Relaxed point defects in KCaBa6Bi3Te3 (R3)

Each is one defect in a periodic cell, named by the atoms that it adds and removes. Nearby atoms may have rearranged, and its site needn't be the most stable one. Unless it was free, the lattice is the bulk crystal's, which may come from another functional.

One Te vacancy (Ba30Bi15Ca5K5Te14), relaxed in r2SCAN+rVV10:
69
Lattice="7.3592 -12.7465 0 -14.7184 0 0 14.7184 -8.4977 -15.3003" pbc="T T T"
Bi 8.297 -15.492 -14.355
Bi 4.535 -12.164 -14.327
Bi 9.259 -10.601 -14.298
Ba 17.231 -19.663 -14.012
Ba 11.141 -17.834 -14.04
Ba 15.8 -13.462 -14.022
K -0.003 -8.475 -13.983
Ca 7.348 -12.794 -13.04
Te 13.786 -19.752 -12.81
Te 17.606 -16.412 -12.781
Te 12.82 -14.803 -12.838
Ba 6.309 -17.672 -12.489
Ba 12.207 -11.154 -12.506
Ba 3.573 -9.34 -12.507
Bi -2.802 -7.93 -11.251
Bi 0.943 -11.205 -11.244
Bi 1.875 -6.289 -11.237
Ba 9.911 -15.371 -11.015
Ba 3.866 -13.574 -10.978
Ba 8.416 -9.263 -10.966
K 14.72 -16.989 -10.929
Ca 0.009 -8.485 -9.963
Te 10.281 -12.165 -9.733
Te 5.417 -10.523 -9.738
Ba 3.533 -17.892 -9.431
Ba 13.703 -13.466 -9.441
Ba 4.828 -6.904 -9.445
Bi 11.911 -16.424 -8.203
Bi 1.934 -14.843 -8.2
Bi 8.266 -6.972 -8.182
K 7.313 -12.886 -8.028
Ba 2.51 -11.173 -7.906
Ba -3.56 -9.338 -7.9
Ba 1.066 -4.997 -7.903
Ca -7.355 -4.239 -6.906
Te -0.924 -11.255 -6.689
Te 2.835 -7.922 -6.707
Te -1.925 -6.3 -6.692
Ba 10.932 -13.598 -6.396
Ba 6.316 -9.256 -6.396
Ba 4.77 -15.452 -6.28
Bi 8.264 -15.474 -5.178
Bi 4.532 -12.193 -5.126
Bi 9.256 -10.601 -5.141
Ba 3.792 -5.096 -4.859
Ba 1.05 -13.472 -4.835
K -0.005 -8.497 -4.796
Ba -4.853 -6.935 -4.841
Ca 7.355 -12.758 -3.896
Te -8.303 -7.021 -3.647
Te -4.535 -3.691 -3.602
Te -9.283 -2.066 -3.645
Ba -2.53 -11.167 -3.322
Ba 3.57 -9.356 -3.322
Ba -1.033 -4.982 -3.316
Bi 0.918 -11.209 -2.06
Bi -2.808 -7.94 -2.083
Bi 1.896 -6.341 -2.069
Ba 3.786 -13.582 -1.77
Ba -6.314 -9.255 -1.803
Ba 2.513 -2.662 -1.804
K -7.381 -4.262 -1.738
Ca -0.007 -8.49 -0.78
Te -4.499 -12.177 -0.573
Te 5.424 -10.543 -0.557
Te -0.922 -2.747 -0.587
Ba -9.89 -6.91 -0.263
Ba -3.782 -5.109 -0.271
Ba -8.393 -0.729 -0.256
